Relaxed crystal structures

Tl2Ni3IrTe6 (P-3m1), relaxed in r2SCAN+rVV10:
{"group": "P-3m1", "cell": {"a": 7.726, "c": 5.542}, "sites": [["Tl", "2d", "1/3", "2/3", 0.2958], ["Ni", "3e", 0.5, 0, 0], ["Ir", "1a", 0, 0, 0], ["Te", "6i", 0.173, 0.827, 0.7699]]}

TlNi2Te2 (I4/mmm), relaxed in r2SCAN+rVV10:
{"group": "I4/mmm", "cell": {"a": 3.773, "c": 15.879}, "sites": [["Tl", "2a", 0, 0, 0], ["Ni", "4d", 0, 0.5, 0.25], ["Te", "4e", 0, 0, 0.3549]]}

NiTl (P6/mmm), relaxed in r2SCAN+rVV10:
{"group": "P6/mmm", "cell": {"a": 5.295, "c": 4.391}, "sites": [["Ni", "3f", 0.5, 0, 0], ["Tl", "1a", 0, 0, 0], ["Tl", "2d", "1/3", "2/3", 0.5]]}

NiTl (P6/mmm), relaxed in LDA:
{"group": "P6/mmm", "cell": {"a": 5.23, "c": 4.336}, "sites": [["Ni", "3f", 0.5, 0, 0], ["Tl", "1a", 0, 0, 0], ["Tl", "2d", "1/3", "2/3", 0.5]]}

TlTe4 (I4/mmm), relaxed in r2SCAN+rVV10:
{"group": "I4/mmm", "cell": {"a": 4.322, "c": 19.004}, "sites": [["Tl", "2a", 0, 0, 0], ["Te", "8g", 0, 0.5, 0.1505]]}

TlTe2 (P4/mmm), relaxed in r2SCAN+rVV10:
{"group": "P4/mmm", "cell": {"a": 4.43, "c": 5.57}, "sites": [["Tl", "1a", 0, 0, 0], ["Te", "2e", 0, 0.5, 0.5]]}

TlTe2 (C2/c), relaxed in r2SCAN+rVV10:
{"group": "C2/c", "cell": {"a": 17.606, "b": 4.367, "c": 11.994, "beta": 106.87}, "sites": [["Tl", "4c", 0.25, 0.25, 0], ["Tl", "4e", 0, 0.6983, 0.25], ["Te", "8f", 0.0628, 0.2119, 0.061], ["Te", "8f", 0.1868, 0.2364, 0.6884]]}

NiIr7 (P-6m2), relaxed in r2SCAN+rVV10:
{"group": "P-6m2", "cell": {"a": 2.699, "c": 17.39}, "sites": [["Ni", "1a", 0, 0, 0], ["Ir", "2h", "1/3", "2/3", 0.1175], ["Ir", "2i", "2/3", "1/3", 0.2448], ["Ir", "2g", 0, 0, 0.3717], ["Ir", "1d", "1/3", "2/3", 0.5]]}

NiIr5 (P-6m2), relaxed in r2SCAN+rVV10:
{"group": "P-6m2", "cell": {"a": 2.695, "c": 12.945}, "sites": [["Ni", "1a", 0, 0, 0], ["Ir", "2h", "1/3", "2/3", 0.1579], ["Ir", "2i", "2/3", "1/3", 0.3277], ["Ir", "1b", 0, 0, 0.5]]}

TlTe2 (I4/mmm), relaxed in r2SCAN:
{"group": "I4/mmm", "cell": {"a": 4.45, "c": 11.311}, "sites": [["Tl", "2a", 0, 0, 0], ["Te", "4d", 0, 0.5, 0.25]]}
